Relaxed crystal structures

Sr4CaSi2 (P63/mmc), relaxed in r2SCAN:
{"group": "P6_3/mmc", "cell": {"a": 5.402, "c": 21.547}, "sites": [["Sr", "4e", 0, 0, 0.1451], ["Sr", "4f", "1/3", "2/3", 0.5501], ["Ca", "2c", "1/3", "2/3", 0.25], ["Si", "4f", "1/3", "2/3", 0.1018]]}

Sr4CaSi2 (C2/c), relaxed in r2SCAN:
{"group": "C2/c", "cell": {"a": 17.53, "b": 7.298, "c": 7.895, "beta": 95.7}, "sites": [["Sr", "8f", 0.0882, 0.1318, 0.4316], ["Sr", "8f", 0.2183, 0.5566, 0.3097], ["Ca", "4e", 0, 0.5507, 0.25], ["Si", "8f", 0.1, 0.2838, 0.053]]}

Sr4CaSi2 (Pbam), relaxed in r2SCAN:
{"group": "Pbam", "cell": {"a": 12.498, "b": 8.366, "c": 4.717}, "sites": [["Sr", "4g", 0.2985, 0.3529, 0], ["Sr", "4h", 0.0809, 0.2062, 0.5], ["Ca", "2c", 0, 0.5, 0], ["Si", "4h", 0.3372, 0.0725, 0.5]]}

Sr4CaSi2 (Pmc21), relaxed in r2SCAN:
{"group": "Pmc2_1", "cell": {"a": 4.988, "b": 47.841, "c": 8.253}, "sites": [["Sr", "2b", 0.5, 0.0134, 0.98], ["Si", "2a", 0, 0.0277, 0.2744], ["Ca", "2a", 0, 0.0327, 0.65], ["Ca", "2b", 0.5, 0.0613, 0.3564], ["Si", "2b", 0.5, 0.0665, 0.7321], ["Sr", "2a", 0, 0.0807, 0.0253], ["Sr", "2a", 0, 0.1071, 0.5282], ["Si", "2b", 0.5, 0.1217, 0.2332], ["Ca", "2b", 0.5, 0.1272, 0.8581], ["Ca", "2a", 0, 0.1552, 0.1496], ["Si", "2a", 0, 0.1598, 0.7763], ["Sr", "2b", 0.5, 0.1741, 0.4796], ["Sr", "2b", 0.5, 0.2028, 0.9965], ["Si", "2a", 0, 0.2159, 0.2712], ["Sr", "2a", 0, 0.2233, 0.6666], ["Sr", "2b", 0.5, 0.2541, 0.3689], ["Si", "2b", 0.5, 0.2603, 0.7628], ["Sr", "2a", 0, 0.2726, 0.0386], ["Sr", "2a", 0, 0.306, 0.5358], ["Si", "2b", 0.5, 0.3177, 0.261], ["Sr", "2b", 0.5, 0.3237, 0.8643], ["Sr", "2a", 0, 0.3542, 0.1688], ["Si", "2a", 0, 0.3639, 0.7678], ["Sr", "2b", 0.5, 0.3786, 0.5017], ["Sr", "2b", 0.5, 0.4003, 0.9509], ["Sr", "2a", 0, 0.443, 0.7042], ["Sr", "2a", 0, 0.4463, 0.2307], ["Sr", "2b", 0.5, 0.5029, 0.4666]]}

Sr4CaSi2 (Pnma), no spin, relaxed in r2SCAN:
{"group": "Pnma", "cell": {"a": 14.518, "b": 5.257, "c": 15.47}, "sites": [["Si", "4c", 0.1003, 0.25, 0.2435], ["Si", "4c", 0.1366, 0.25, 0.5763], ["Ca", "4c", 0.4848, 0.25, 0.087], ["Sr", "4c", 0.221, 0.25, 0.0689], ["Sr", "4c", 0.2817, 0.25, 0.7317], ["Sr", "4c", 0.53, 0.25, 0.7213], ["Sr", "4c", 0.2424, 0.25, 0.3981]]}

Sr4CaSi2 (Pnma), relaxed in r2SCAN:
{"group": "Pnma", "cell": {"a": 8.193, "b": 5.075, "c": 23.329}, "sites": [["Sr", "4c", 0.2959, 0.75, 0.2764], ["Si", "4c", 0.5886, 0.25, 0.3061], ["Ca", "4c", 0.9671, 0.25, 0.3173], ["Sr", "4c", 0.6668, 0.75, 0.3825], ["Si", "4c", 0.062, 0.75, 0.3888], ["Sr", "4c", 0.3273, 0.25, 0.4169], ["Sr", "4c", 0.8642, 0.25, 0.4743]]}

Sr4CaSi2 (C2/m), relaxed in r2SCAN:
{"group": "C2/m", "cell": {"a": 105.828, "b": 5.005, "c": 9.37, "beta": 91.71}, "sites": [["Sr", "4i", 0.2515, 0, 0.6787], ["Ca", "4i", 0.2611, 0, 0.0765], ["Si", "4i", 0.2677, 0.5, 0.8997], ["Si", "4i", 0.2701, 0, 0.4016], ["Ca", "4i", 0.2768, 0.5, 0.5815], ["Sr", "4i", 0.2862, 0.5, 0.1896], ["Sr", "4i", 0.2892, 0, 0.8343], ["Ca", "4i", 0.2991, 0, 0.4422], ["Si", "4i", 0.3058, 0.5, 0.6252], ["Si", "4i", 0.3075, 0, 0.1232], ["Ca", "4i", 0.3144, 0.5, 0.9507], ["Sr", "4i", 0.3241, 0.5, 0.3443], ["Sr", "4i", 0.3266, 0, 0.7061], ["Ca", "4i", 0.3366, 0, 0.1062], ["Si", "4i", 0.3434, 0.5, 0.9407], ["Si", "4i", 0.345, 0, 0.4244], ["Sr", "4i", 0.352, 0.5, 0.6199], ["Sr", "4i", 0.3618, 0.5, 0.2219], ["Sr", "4i", 0.3659, 0, 0.8778], ["Sr", "4i", 0.3755, 0, 0.4748], ["Si", "4i", 0.3828, 0.5, 0.6593], ["Si", "4i", 0.3841, 0, 0.16], ["Sr", "4i", 0.3915, 0.5, 0.9787], ["Sr", "4i", 0.4011, 0.5, 0.3903], ["Sr", "4i", 0.406, 0, 0.7324], ["Sr", "4i", 0.4141, 0, 0.1362], ["Si", "4i", 0.4223, 0.5, 0.9646], ["Si", "4i", 0.4243, 0, 0.4588], ["Sr", "4i", 0.433, 0.5, 0.6618], ["Sr", "4i", 0.4369, 0.5, 0.2699], ["Sr", "4i", 0.4477, 0, 0.9554], ["Sr", "4i", 0.457, 0, 0.4855], ["Sr", "4i", 0.4767, 0.5, 0.7513], ["Sr", "4i", 0.4774, 0.5, 0.2271], ["Sr", "2b", 0, 0.5, 0], ["Sr", "2d", 0, 0.5, 0.5]]}

Sr4CaSi2 (C2/m), relaxed in r2SCAN:
{"group": "C2/m", "cell": {"a": 64.648, "b": 4.996, "c": 9.395, "beta": 101.05}, "sites": [["Sr", "4i", 0.2516, 0, 0.6851], ["Ca", "4i", 0.2684, 0, 0.0977], ["Si", "4i", 0.2799, 0.5, 0.9492], ["Si", "4i", 0.2827, 0, 0.4333], ["Sr", "4i", 0.294, 0.5, 0.6455], ["Sr", "4i", 0.3104, 0.5, 0.2608], ["Sr", "4i", 0.3179, 0, 0.9289], ["Sr", "4i", 0.3336, 0, 0.5454], ["Si", "4i", 0.3453, 0.5, 0.7561], ["Si", "4i", 0.3481, 0, 0.2418], ["Ca", "4i", 0.3598, 0.5, 0.0901], ["Sr", "4i", 0.376, 0.5, 0.5092], ["Sr", "4i", 0.3813, 0, 0.8721], ["Ca", "4i", 0.3959, 0, 0.2803], ["Si", "4i", 0.4083, 0.5, 0.137], ["Si", "4i", 0.4121, 0, 0.62], ["Sr", "4i", 0.4262, 0.5, 0.8491], ["Sr", "4i", 0.4335, 0.5, 0.4597], ["Sr", "4i", 0.4523, 0, 0.1732], ["Sr", "4i", 0.4659, 0, 0.7161], ["Sr", "2a", 0, 0, 0], ["Sr", "2c", 0, 0, 0.5]]}

Sr4CaSi2 (C2/c), relaxed in r2SCAN:
{"group": "C2/c", "cell": {"a": 13.338, "b": 11.05, "c": 7.786, "beta": 117.68}, "sites": [["Sr", "8f", 0.1055, 0.2481, 0.0044], ["Sr", "8f", 0.1775, 0.0878, 0.5252], ["Ca", "4e", 0, 0.4699, 0.25], ["Si", "8f", 0.1535, 0.3639, 0.6606]]}

Sr4CaSi2 (P21/m), relaxed in r2SCAN:
{"group": "P2_1/m", "cell": {"a": 9.458, "b": 4.989, "c": 31.352, "beta": 94.08}, "sites": [["Sr", "2e", 0.0228, 0.25, 0.4427], ["Sr", "2e", 0.1291, 0.25, 0.7471], ["Sr", "2e", 0.1727, 0.25, 0.0075], ["Sr", "2e", 0.22, 0.25, 0.2647], ["Sr", "2e", 0.2503, 0.25, 0.617], ["Sr", "2e", 0.3025, 0.25, 0.8741], ["Sr", "2e", 0.3383, 0.25, 0.1338], ["Sr", "2e", 0.4225, 0.25, 0.3889], ["Sr", "2e", 0.5849, 0.25, 0.0406], ["Sr", "2e", 0.6311, 0.25, 0.2946], ["Sr", "2e", 0.6669, 0.25, 0.5047], ["Sr", "2e", 0.859, 0.25, 0.6454], ["Ca", "2e", 0.5398, 0.25, 0.7816], ["Ca", "2e", 0.9152, 0.25, 0.9072], ["Ca", "2e", 0.9557, 0.25, 0.1669], ["Si", "2e", 0.5518, 0.25, 0.6828], ["Si", "2e", 0.6078, 0.25, 0.9371], ["Si", "2e", 0.6404, 0.25, 0.1938], ["Si", "2e", 0.8657, 0.25, 0.8083], ["Si", "2e", 0.9149, 0.25, 0.0695], ["Si", "2e", 0.951, 0.25, 0.3313]]}
